Relaxed crystal structures

LaFeO3 (Im-3), relaxed in r2SCAN+U:
{"group": "Im-3", "cell": {"a": 7.865}, "sites": [["La", "2a", 0, 0, 0], ["La", "6b", 0, 0.5, 0.5], ["Fe", "8c", 0.25, 0.25, 0.25], ["O", "24g", 0, 0.2766, 0.2183]]}
